Relaxed structures: amorphous SiO2/HfO2 with an oxide layer of 75% C and 25% Ge

Each slab has the added oxide between SiO2 below and HfO2 above. Learned potentials melted, quenched and relaxed it. DFT then relaxed only its middle, for up to 12 steps.

A slab (C6Ge2Hf24O112Si24), relaxed in r2SCAN:
168
Lattice="10.5 0 0 0 10.5 0 0 0 30" pbc="T T F"
O 3.78 10.468 5.183
O 1.109 0.936 5.262
O 6.567 9.819 5.442
O 9.047 0.356 5.473
O 8.426 7.992 5.6
Si 2.573 0.771 5.943
Si 8.095 9.594 5.974
Si 10.237 1.318 6.097
O 10.096 2.97 6.107
O 6.473 6.124 6.099
Si 5.128 10.182 6.107
O 3.135 2.263 6.281
O 8.878 5.301 6.346
Si 7.968 6.648 6.456
O 5.051 3.951 6.627
O 5.435 1.147 6.789
O 4.681 8.892 6.992
Si 4.541 2.48 7.077
Si 9.962 4.317 7.069
Si 5.628 5.337 7.25
O 0.673 5.413 7.349
O 2.347 10.496 7.378
O 8.275 9.634 7.587
O 10.433 0.871 7.652
O 2.32 7.533 7.767
O 4.578 6.407 7.857
O 7.896 7.128 8.025
Si 3.906 7.888 8.006
Si 0.96 6.769 8.243
O 10.276 7.886 8.23
O 6.603 4.826 8.448
Si 1.273 0.52 8.483
O 9.624 3.639 8.516
Si 8.754 8.41 8.539
O 4.354 2.448 8.684
O 1.815 1.891 9.045
Si 3.062 2.76 9.525
O 2.568 4.308 9.483
O 3.953 8.562 9.489
O 0.947 9.983 9.637
O 1.051 6.49 9.884
Si 6.825 5.242 10.039
O 8.558 8.92 10.018
Si 9.447 3.741 10.108
O 8.399 4.952 10.381
O 6.506 6.812 10.382
O 8.86 2.381 10.759
O 0.363 3.892 10.866
Si 1.963 4.017 11.022
Si 3.659 8.748 11.073
O 2.938 2.686 11.165
O 5.919 4.438 11.17
Si 1.087 10.166 11.245
Si 1.502 6.559 11.437
O 2.715 10.051 11.458
Si 8.847 9.181 11.58
O 2.661 7.629 11.662
O 0.495 1.083 11.764
Si 6.347 7.549 11.84
O 5.118 8.636 11.783
O 10.479 9.086 11.788
O 8.496 0.187 12.037
Si 9.423 1.51 12.004
O 2.26 5.236 11.983
O 7.764 8.216 12.293
O 0.217 6.729 12.429
Si 5.977 4.775 12.795
O 6.006 6.397 12.918
O 7.346 4.113 13.328
O 10.104 4.803 13.305
O 9.344 2.227 13.443
C 10.076 6.126 13.436
O 1.991 3.016 13.561
O 4.761 4.255 13.733
C 2.385 1.954 13.808
O 5.849 0.586 14.075
O 2.754 0.892 14.084
Ge 8.865 3.784 14.07
O 1.414 8.948 14.239
O 9.525 6.738 14.308
C 2.383 8.673 14.795
C 6.425 1.085 14.938
O 8.194 9.425 15.091
O 3.391 8.383 15.33
Si 4.629 4.305 15.381
C 9.128 9.571 15.747
O 7.032 1.587 15.804
O 8.925 3.735 15.775
O 4.321 2.762 15.877
O 3.552 5.379 15.949
O 1.36 3.205 16.026
O 6.077 4.653 15.981
O 10.081 9.753 16.399
C 0.819 2.848 16.967
Hf 7.493 3.975 17.146
O 1.313 7.62 17.072
Hf 3.095 6.877 17.191
O 4.685 0.399 17.535
Ge 4.513 2.102 17.504
O 0.242 2.452 17.901
O 7.898 5.632 17.952
O 4.588 7.827 18.084
O 3.115 2.718 18.343
O 8.537 8.444 18.335
O 5.893 2.891 18.351
Hf 0.014 8.204 18.48
O 8.35 2.91 18.748
O 2.616 9.796 18.872
O 2.828 6.11 19.005
Hf 4.621 9.578 19.103
O 10.224 6.314 19.261
O 10.282 10.043 19.373
O 6.401 10.424 19.642
Hf 8.066 6.299 19.778
O 6.436 7.436 19.896
Hf 8.232 9.716 19.88
Hf 9.994 2.781 20.053
Hf 4.794 6.406 20.118
Hf 2.711 2.818 20.232
Hf 6.952 2.985 20.198
O 1.04 4.104 20.165
O 6.359 4.85 20.189
O 1.151 8.089 20.307
O 1.064 1.571 20.356
Hf 1.34 6.119 20.43
Hf 1.595 10.104 20.444
O 3.537 1.003 20.722
O 8.631 1.308 20.708
O 8.767 4.351 20.725
O 3.893 8.087 20.733
O 3.643 4.583 20.783
O 8.814 8.029 20.798
O 5.104 2.814 22.337
O 10.351 2.814 22.331
O 5.104 6.316 22.337
O 10.355 6.31 22.329
O 5.107 9.811 22.335
O 10.354 9.811 22.331
O 2.579 2.817 22.533
O 7.825 2.815 22.525
O 2.577 6.318 22.532
O 7.827 6.318 22.524
O 2.576 9.819 22.533
O 7.829 9.815 22.525
Hf 3.693 1.067 22.824
Hf 8.942 1.067 22.813
Hf 3.693 4.568 22.822
Hf 8.941 4.566 22.811
Hf 3.691 8.069 22.823
Hf 8.943 8.066 22.812
Hf 1.105 2.815 23.917
Hf 6.358 2.814 23.919
Hf 1.105 6.314 23.918
Hf 6.36 6.316 23.919
Hf 1.103 9.815 23.919
Hf 6.361 9.812 23.919
O 2.252 1.067 24.348
O 5.066 1.065 24.294
O 7.508 1.065 24.34
O 10.312 1.065 24.286
O 2.253 4.566 24.345
O 5.065 4.568 24.294
O 7.506 4.566 24.337
O 10.312 4.566 24.285
O 2.251 8.066 24.346
O 5.065 8.07 24.293
O 7.508 8.064 24.342
O 10.311 8.066 24.286

A slab (C6Ge2Hf24O112Si24), relaxed in r2SCAN:
168
Lattice="10.5 0 0 0 10.5 0 0 0 30" pbc="T T F"
O 0.8 4.905 5.235
O 2.121 7.28 5.219
O 3.674 9.359 5.524
O 4.831 1.484 5.629
O 0.813 2.128 5.581
O 10.127 7.461 5.59
O 3.021 3.514 5.696
Si 0.868 6.426 5.803
O 6.137 9.443 5.86
Si 1.425 3.586 5.984
O 0.05 10.174 5.993
Si 4.831 10.38 6.103
Si 3.241 7.932 6.191
Si 4.372 2.923 6.384
O 5.405 4.219 6.369
O 4.287 6.705 6.376
Si 9.913 8.779 6.544
O 6.742 6.724 6.612
Si 0.687 0.964 6.731
O 8.355 8.876 6.774
Si 6.857 8.357 6.856
O 7.128 1.875 7.035
Si 5.452 5.758 6.982
O 1.055 6.288 7.422
O 2.126 0.716 7.473
O 1.073 3.748 7.559
O 2.691 8.242 7.709
O 4.603 10.493 7.695
O 4.023 2.496 7.928
O 10.264 1.556 7.954
O 0.096 8.623 8.006
Si 3.498 0.993 8.325
Si 1.317 7.613 8.312
O 6.269 8.581 8.342
Si 6.88 2.069 8.512
O 5.309 5.519 8.589
Si 0.381 2.865 8.713
O 7.277 3.398 9.331
O 6.341 0.954 9.504
O 9.795 3.73 9.543
O 1.472 2.404 9.849
O 3.698 0.635 9.895
O 1.607 7.626 9.865
Si 6.795 8.577 9.85
Si 4.709 5.079 10.08
O 7.196 7.024 10.092
O 8.15 9.378 10.343
O 4.779 3.456 10.393
Si 8.449 3.629 10.423
O 3.124 5.451 10.371
Si 5.202 0.328 10.488
O 9.822 6.649 10.477
O 5.577 9.27 10.694
Si 8.333 6.518 11.113
Si 0.573 7.502 11.066
O 8.432 2.317 11.362
O 8.179 4.924 11.366
O 5.44 5.718 11.416
Si 1.575 2.632 11.464
O 0.013 8.927 11.573
O 5.318 1.207 11.838
Si 4.611 2.665 11.829
O 1.271 4.191 11.803
Si 2.329 5.434 11.823
Si 8.908 9.107 11.765
O 3.037 2.353 12.067
O 0.529 1.648 12.23
O 1.405 6.717 12.186
O 8.339 7.652 12.32
Ge 9.337 1.496 12.582
O 8.743 10.371 12.754
Si 5.035 5.224 12.944
O 5.275 3.594 12.967
O 3.405 5.363 13.018
O 3.921 8.5 13.021
O 5.75 5.965 14.149
C 3.554 8.602 14.117
O 9.005 2.105 14.162
O 6.411 0.013 14.932
O 0.056 8.321 15.011
Ge 8.677 3.476 15.133
O 9.881 4.918 15.073
O 3.171 8.719 15.213
O 7.065 3.83 15.392
C 7.257 10.492 15.71
C 0.331 9.057 15.857
Hf 6.22 5.593 16.112
C 10.418 4.427 16.181
O 9.93 3.237 16.454
O 6.287 7.825 16.525
O 8.133 10.48 16.487
O 0.613 9.825 16.692
O 4.255 0.748 16.793
O 0.752 5.014 16.884
O 4.69 5.093 17.123
C 3.255 0.949 17.313
O 7.794 5.651 17.335
C 6.105 8.036 17.742
O 2.219 1.201 17.811
O 6.634 9.005 18.442
O 5.381 7.267 18.497
O 6.672 1.478 18.646
O 9.714 1.089 18.856
O 2.767 3.743 18.873
O 9.725 3.783 18.915
O 9.62 9.077 18.922
O 2.494 9.199 18.872
Hf 1.012 4.873 19.049
Hf 4.322 5.162 19.134
Hf 7.982 0.141 19.151
O 6.224 4.275 19.208
Hf 8.146 5.089 19.184
Hf 0.827 10.205 19.172
O 2.42 6.308 19.302
O 10.089 6.24 19.555
O 4.47 1.459 20.274
Hf 6.211 2.519 20.311
O 7.689 6.732 20.281
O 1.159 1.26 20.444
Hf 9.733 2.458 20.437
Hf 2.866 7.989 20.384
Hf 2.867 2.481 20.495
Hf 9.444 7.863 20.463
Hf 6.043 7.973 20.455
O 4.54 6.623 20.631
O 7.994 1.34 20.777
O 0.952 3.897 20.864
O 4.362 3.937 20.91
O 8.084 3.854 20.906
O 0.882 8.897 20.855
O 4.47 9.169 20.909
O 7.824 9.213 20.86
O 2.692 2.728 22.544
O 6.19 2.729 22.546
O 9.691 2.724 22.548
O 2.692 7.976 22.56
O 6.19 7.977 22.56
O 9.691 7.973 22.558
O 2.692 0.002 22.747
O 6.195 0.002 22.749
O 2.691 5.254 22.744
O 6.197 5.254 22.749
O 9.694 5.252 22.745
O 9.692 10.497 22.752
Hf 0.942 4.139 23.03
Hf 4.443 4.142 23.03
Hf 7.944 4.14 23.033
Hf 0.944 9.387 23.043
Hf 4.442 9.389 23.043
Hf 7.941 9.387 23.045
Hf 2.693 1.478 24.129
Hf 6.193 1.478 24.13
Hf 9.693 1.473 24.132
Hf 2.693 6.721 24.139
Hf 6.194 6.723 24.141
Hf 9.694 6.72 24.139
O 0.945 2.768 24.5
O 4.439 2.77 24.5
O 7.939 2.767 24.502
O 0.943 8.015 24.515
O 4.441 8.015 24.515
O 7.938 8.014 24.516
O 0.943 0.33 24.561
O 4.443 0.331 24.56
O 7.943 0.328 24.565
O 0.942 5.574 24.561
O 4.443 5.575 24.559
O 7.948 5.574 24.563

A slab (C6Ge2Hf24O112Si24), relaxed in r2SCAN:
168
Lattice="10.5 0 0 0 10.5 0 0 0 30" pbc="T T F"
O 8.537 1.519 5.241
O 7.318 6.586 5.343
O 7.627 9.33 5.277
O 8.149 4.062 5.516
O 9.685 7.836 5.473
O 0.241 3.421 5.584
O 1.026 5.926 5.747
Si 9.214 2.897 5.9
O 5.529 4.662 5.888
Si 8.112 7.9 5.907
Si 7.677 0.293 5.972
O 2.837 4.144 6.135
Si 7.079 5.138 6.078
Si 0.442 7.311 6.326
O 6.146 0.677 6.405
Si 1.261 4.443 6.385
O 1.574 8.473 6.592
Si 4.309 4.074 6.814
O 4.557 2.524 7.126
O 8.451 0.153 7.39
O 9.367 2.627 7.498
O 7.882 7.853 7.528
Si 5.653 1.527 7.725
O 7.405 5.312 7.669
O 10.353 6.924 7.777
O 3.285 7.091 7.889
O 0.984 4.418 8.005
Si 2.449 8.462 7.975
O 4.376 4.827 8.248
Si 8.473 1.536 8.258
O 7.002 2.208 8.328
O 3.362 9.729 8.323
Si 7.291 6.694 8.518
O 5.745 7.101 8.666
Si 4.351 6.326 8.824
O 5.1 0.825 9.057
O 1.461 8.425 9.248
Si 0.101 7.564 9.272
Si 0.782 4.678 9.568
O 8.965 0.896 9.681
Si 3.943 10.402 9.662
O 9.525 8.653 9.812
O 7.863 6.401 10.001
O 0.394 6.193 10.084
O 10.066 3.784 10.17
O 2.15 4.211 10.306
O 3.89 6.4 10.343
O 2.819 0.73 10.503
Si 9.083 10.032 10.572
O 6.059 3.389 10.714
O 4.619 9.354 10.691
O 7.713 9.718 11.373
C 6.106 2.531 11.492
Si 7.544 6.082 11.581
Si 9.818 3.865 11.776
O 10.115 10.354 11.777
Si 2.357 4.069 11.914
O 5.94 5.892 11.86
Si 4.342 6.282 11.89
Si 2.785 1.126 12.089
O 8.556 4.872 12.053
O 3.204 2.692 12.191
O 6.149 1.668 12.269
O 9.456 2.384 12.286
Si 4.521 9.184 12.308
O 0.794 4.205 12.477
O 3.335 5.19 12.524
O 7.946 7.363 12.464
O 3.943 7.698 12.587
Si 10.286 1.089 12.808
Si 7.488 8.888 12.766
O 3.655 10.465 12.843
O 1.385 1.196 12.863
O 5.928 9.162 13.071
O 0.521 7.381 13.561
O 8.254 9.269 14.119
O 9.832 0.936 14.335
C 10.39 6.693 14.255
O 4.98 5.696 14.755
O 9.781 6.023 14.981
O 2.409 3.449 15.312
Hf 8.716 0.014 15.607
O 2.562 9.11 15.595
O 6.696 0.467 15.716
O 6.61 6.871 15.733
C 2.016 2.504 15.843
C 5.515 5.981 15.782
C 1.441 9.237 15.797
O 0.293 9.318 16.032
C 5.652 0.188 16.362
O 1.631 1.547 16.384
O 4.813 1.032 16.74
O 5.447 9.363 16.653
Ge 6.817 8.131 16.913
O 5.232 5.537 16.966
O 9.014 1.259 17.119
O 8.381 8.893 17.094
O 3.313 3.379 18.504
O 0.887 7.356 18.511
O 6.211 7.617 18.476
O 0.653 3.37 18.584
O 3.196 10.415 18.644
Hf 9.829 1.908 18.739
O 5.789 3.361 18.694
O 3.609 7.021 18.733
O 8.668 3.774 18.838
Hf 4.427 5.058 18.761
Hf 9.906 8.587 18.823
O 0.256 10.452 18.76
Hf 4.449 1.671 18.873
O 8.825 6.694 18.891
O 5.795 10.494 18.866
Hf 4.425 8.842 19.056
Ge 9.438 5.176 19.554
O 8.207 1.621 20.023
Hf 1.888 3.403 20.103
Hf 1.979 7.018 20.127
O 8.249 8.877 20.082
Hf 7.062 3.432 20.176
Hf 7.154 7.038 20.233
Hf 1.768 10.492 20.179
Hf 7.072 0.009 20.307
O 2.927 5.172 20.278
O 3.004 1.688 20.369
O 5.706 5.392 20.38
O 0.389 5.279 20.54
O 2.983 8.771 20.517
O 0.46 1.738 20.653
O 5.695 1.77 20.677
O 0.414 8.677 20.657
O 5.707 8.668 20.704
O 8.148 5.233 20.801
O 6.803 0.002 22.297
O 1.558 3.487 22.319
O 6.806 3.492 22.298
O 1.557 6.991 22.322
O 6.804 6.996 22.301
O 1.558 10.494 22.32
O 4.277 3.494 22.503
O 9.531 3.489 22.506
O 4.274 6.995 22.499
O 9.531 6.992 22.509
O 4.275 10.495 22.5
O 9.531 10.491 22.505
Hf 0.149 1.74 22.801
Hf 5.394 1.745 22.781
Hf 0.146 5.24 22.804
Hf 5.393 5.245 22.782
Hf 0.147 8.743 22.803
Hf 5.392 8.747 22.78
Hf 2.813 3.491 23.901
Hf 8.054 3.49 23.887
Hf 2.813 6.993 23.901
Hf 8.054 6.993 23.888
Hf 2.813 10.493 23.902
Hf 8.054 10.494 23.886
O 1.518 1.744 24.278
O 3.962 1.742 24.319
O 6.762 1.749 24.258
O 9.204 1.739 24.32
O 1.516 5.242 24.278
O 3.96 5.244 24.316
O 6.761 5.247 24.255
O 9.2 5.24 24.319
O 1.517 8.744 24.279
O 3.962 8.743 24.318
O 9.201 8.743 24.321
O 6.762 8.752 24.251

A slab (C6Ge2Hf24O112Si24), relaxed in r2SCAN:
168
Lattice="10.5 0 0 0 10.5 0 0 0 30" pbc="T T F"
O 0.289 7.352 5.273
O 8.168 8.371 5.271
O 7.539 0.433 5.431
O 5.524 9.154 5.403
O 8.546 5.795 5.481
O 2.95 8.216 5.478
O 7.878 3.098 5.807
Si 9.219 7.242 5.806
Si 7.068 9.426 5.873
O 3.415 0.221 6.133
Si 4.06 9.236 6.132
O 9.895 1.526 6.2
O 10.325 4.081 6.178
Si 1.636 7.568 6.199
Si 8.265 1.59 6.308
O 1.94 2.366 6.326
Si 8.732 4.411 6.299
Si 0.412 2.685 6.743
O 2.099 6.208 6.972
Si 2.875 1.327 7.177
O 9.375 7.399 7.423
O 1.203 8.597 7.389
O 7.112 9.356 7.505
O 4.313 8.902 7.683
O 4.19 2.051 7.823
O 8.316 4.594 7.843
O 7.849 1.303 7.887
O 6.381 6.632 7.898
O 9.588 9.929 8.137
Si 10.303 8.498 8.187
O 1.874 0.763 8.367
O 0.317 2.795 8.372
O 5.764 4.244 8.372
O 3.12 4.274 8.397
Si 2.657 5.803 8.447
Si 5.157 7.638 8.435
Si 8.041 10.284 8.473
Si 6.995 5.237 8.573
Si 4.426 3.384 8.726
O 3.954 6.67 8.902
Si 0.918 1.684 9.381
O 1.593 6.041 9.66
O 10.483 8.077 9.73
O 5.93 8.285 9.663
O 7.825 0.046 10.036
O 4.635 2.877 10.226
O 7.39 5.222 10.154
O 10.218 1.075 10.298
O 1.86 2.379 10.534
Si 0.945 7.167 10.671
O 8.143 2.699 10.842
Si 8.683 1.165 10.891
Si 5.78 8.684 11.181
O 5.274 10.234 11.207
O 2.057 8.187 11.299
Si 7.607 4.164 11.39
Si 4.735 3.177 11.803
O 0.112 6.469 11.849
Si 1.887 3.243 11.876
O 4.62 7.798 11.896
O 7.2 8.559 11.921
O 3.297 3.929 12.129
O 6.134 3.924 12.085
O 0.579 3.983 12.283
O 8.592 0.609 12.408
O 8.649 4.792 12.449
Si 3.189 8.308 12.457
O 4.53 1.8 12.613
Si 4.819 0.232 12.682
Si 10.171 5.266 12.878
O 3.437 9.87 12.971
Ge 7.618 9.798 13.096
O 1.833 1.91 13.186
C 1.266 0.917 13.497
O 2.664 7.388 13.672
O 6.063 10.427 13.677
O 0.727 10.471 13.826
O 4.046 5.666 14.124
O 8.574 9.007 14.25
O 10.465 5.492 14.411
C 3.436 6.623 14.528
O 5.405 3.059 14.864
C 5.676 3.975 15.514
O 6.261 7.617 15.487
O 8.239 2.446 15.707
O 3.352 7.062 15.739
Ge 7.844 8.293 15.715
O 10.496 1.953 15.946
C 9.361 2.194 15.858
O 8.82 6.961 16.113
O 5.982 4.872 16.193
Hf 10.476 6.077 16.52
O 1.798 4.816 16.756
O 8.111 9.616 16.788
Hf 4.957 7.382 16.975
O 5.314 9.197 17.34
O 3.677 3.785 17.406
O 0.727 7.678 17.449
C 2.774 4.709 17.51
O 9.624 4.896 17.811
O 3.032 5.546 18.504
O 5.728 6.258 18.527
O 3.356 8.063 18.517
Hf 8.079 10.183 18.63
O 8.754 1.815 18.709
Hf 1.352 9.05 18.717
O 2.967 0.107 18.906
O 6.27 0.618 18.88
O 6.675 3.583 18.927
Hf 4.857 4.337 19.099
O 10.124 10.114 19.052
Hf 4.784 9.596 19.199
Hf 8.578 4.114 19.322
O 7.096 8.589 19.479
O 2.308 3.35 19.828
O 0.124 3.467 20.044
C 1.277 4.021 20.172
O 4.715 2.753 20.3
Hf 3.058 6.922 20.259
Hf 9.841 1.364 20.384
Hf 3.056 1.452 20.427
Hf 6.612 1.878 20.41
Hf 6.461 6.963 20.358
O 1.482 8.078 20.36
O 7.983 5.618 20.543
O 4.698 8.087 20.625
O 1.393 5.202 20.655
O 8.151 0.289 20.833
O 4.693 5.494 20.776
O 4.699 0.327 20.903
O 1.231 0.7 20.863
O 8.305 2.877 20.933
O 2.954 1.494 22.503
O 6.45 1.491 22.502
O 9.953 1.489 22.502
O 2.946 6.743 22.498
O 6.453 6.74 22.5
O 9.955 6.74 22.5
O 2.951 4.216 22.693
O 6.453 4.215 22.693
O 9.953 4.211 22.689
O 2.953 9.468 22.694
O 6.452 9.464 22.692
O 9.953 9.464 22.691
Hf 1.203 0.084 22.985
Hf 4.703 0.085 22.986
Hf 8.203 0.082 22.984
Hf 1.201 5.334 22.982
Hf 4.702 5.332 22.981
Hf 8.204 5.331 22.982
Hf 2.952 2.749 24.086
Hf 6.452 2.747 24.085
Hf 9.953 2.747 24.084
Hf 2.951 7.997 24.082
Hf 6.452 7.997 24.081
Hf 9.953 7.996 24.082
O 4.698 6.707 24.449
O 1.203 1.456 24.457
O 4.703 1.457 24.458
O 8.202 1.455 24.453
O 1.2 3.898 24.511
O 4.702 3.899 24.511
O 8.204 3.898 24.512
O 1.202 6.705 24.455
O 8.204 6.705 24.452
O 1.201 9.147 24.512
O 4.703 9.147 24.511
O 8.201 9.146 24.511

A slab (C6Ge2Hf24O112Si24), relaxed in r2SCAN:
168
Lattice="10.5 0 0 0 10.5 0 0 0 30" pbc="T T F"
O 8.62 4.161 5.163
O 0.747 5.16 5.321
O 5.714 4.137 5.355
O 2.702 7.331 5.448
O 5.277 7.773 5.635
O 3.892 2.138 5.783
Si 7.195 4.681 5.833
O 7.341 6.293 5.772
Si 10.064 4.243 5.982
Si 2.022 5.938 6.038
O 3.81 9.864 5.96
O 3.202 4.806 6.071
Si 4.367 3.67 6.205
Si 3.845 8.242 6.202
O 0.061 2.708 6.332
O 7.486 8.92 6.421
Si 6.628 7.547 6.489
O 9.301 0.423 6.601
Si 3.911 0.792 6.741
O 9.757 8.275 7.334
Si 8.727 9.537 7.252
O 7.202 4.192 7.371
O 9.688 4.899 7.434
O 1.394 6.51 7.42
Si 9.943 1.676 7.456
O 5.21 1.019 7.737
O 2.667 0.768 7.751
O 4.679 3.568 7.795
O 3.847 7.892 7.806
O 6.277 7.185 8.055
Si 0.535 7.675 8.141
Si 8.517 4.153 8.291
O 8.979 2.593 8.407
O 1.433 8.998 8.384
O 0.371 0.977 8.587
Si 5.148 2.332 8.723
O 8.257 10.079 8.703
Si 1.675 0.043 8.788
Si 4.896 7.31 8.913
O 6.526 2.628 9.533
O 0.031 6.986 9.515
O 8.247 4.995 9.618
O 4.409 5.89 9.578
O 4.039 2.107 9.881
O 4.975 8.321 10.187
Si 8.405 10.048 10.292
O 2.208 10.483 10.304
O 2.031 5.679 10.708
O 7.644 8.683 10.687
O 9.939 9.81 10.783
Si 0.592 6.355 10.896
O 7.831 0.895 11.01
Si 3.618 5.558 10.978
Si 7.021 2.303 11.06
Si 8.48 5.011 11.214
Si 4.129 2.459 11.462
O 10.075 5.213 11.461
O 3.867 4.068 11.582
O 7.917 3.541 11.67
Si 4.728 8.184 11.806
O 5.662 2.17 11.948
O 7.755 6.302 11.894
O 0.706 7.618 11.899
Si 2.525 10.455 11.892
O 4.085 6.698 12.044
Si 7.652 7.923 12.111
Si 10.438 9.026 12.129
O 3.086 1.467 12.238
O 3.702 9.371 12.229
O 6.138 8.242 12.653
O 1.136 10.024 12.683
O 8.995 8.578 12.862
O 8.552 5.307 14.717
O 2.985 3.612 14.783
O 5.929 1.835 15.114
C 8.903 4.322 15.229
C 2.296 4.368 15.307
O 9.256 3.324 15.704
O 2.789 10.339 15.695
C 5.947 2.783 15.778
O 1.562 5.128 15.808
O 0.626 7.773 16.22
O 5.94 3.762 16.405
C 2.717 0.626 16.538
O 8.947 8.227 16.542
C 9.965 7.503 16.698
O 6.076 8.959 16.938
O 3.166 8.041 17.307
O 2.676 1.449 17.369
O 9.945 6.386 17.413
Hf 7.894 9.95 17.414
O 6.934 1.103 17.737
O 3.531 5.406 17.686
Hf 1.761 6.691 17.706
Ge 4.697 8.612 17.887
O 9.664 0.221 18.041
C 3.889 4.61 18.593
O 3.157 3.688 19.075
O 5.082 4.698 19.148
O 1.087 5.177 19.141
O 5.144 7.443 19.148
O 0.871 7.674 19.134
O 4.379 9.858 19.161
O 7.566 9.709 19.308
O 8.187 4.844 19.411
O 8.196 7.345 19.41
O 1.325 10.209 19.507
Ge 10.206 0.776 19.612
O 4.75 1.82 19.599
Hf 6.616 1.028 19.723
Hf 9.88 6.197 19.677
Hf 6.585 6.207 19.798
Hf 2.884 1.012 19.864
O 0.904 2.117 19.86
O 8.684 1.837 20.039
Hf 1.52 3.918 20.754
Hf 4.662 3.449 20.939
Hf 8.203 3.583 20.946
Hf 1.278 8.706 20.865
Hf 4.67 8.702 20.944
O 2.99 7.721 20.986
Hf 8.185 8.727 20.96
O 6.516 2.517 21.135
O 9.873 10.208 21.13
O 9.989 7.564 21.224
O 2.94 2.41 21.303
O 10.068 4.706 21.262
O 6.471 7.596 21.292
O 3.127 4.934 21.379
O 6.492 4.949 21.378
O 3.111 10.233 21.393
O 6.435 10.208 21.38
O 1.263 3.802 23.019
O 4.762 3.807 23.017
O 8.27 3.802 23.019
O 1.266 9.051 23.027
O 4.765 9.056 23.025
O 8.274 9.05 23.028
O 1.262 1.079 23.222
O 4.764 1.081 23.217
O 8.266 1.077 23.221
O 1.265 6.329 23.22
O 4.766 6.333 23.212
O 8.267 6.33 23.217
Hf 3.016 5.219 23.501
Hf 6.515 5.22 23.5
Hf 10.016 5.217 23.505
Hf 3.012 10.467 23.509
Hf 6.514 10.468 23.509
Hf 10.016 10.465 23.513
Hf 1.263 2.556 24.607
Hf 4.763 2.557 24.601
Hf 8.264 2.554 24.605
Hf 1.266 7.802 24.611
Hf 4.767 7.803 24.607
Hf 8.269 7.801 24.61
O 3.014 1.411 25.032
O 6.512 1.41 25.029
O 10.012 1.409 25.035
O 3.013 3.852 24.976
O 6.512 3.85 24.971
O 10.014 3.85 24.981
O 3.019 6.656 25.029
O 6.516 6.657 25.028
O 10.015 6.655 25.033
O 3.014 9.099 24.983
O 6.517 9.099 24.981
O 10.019 9.097 24.99
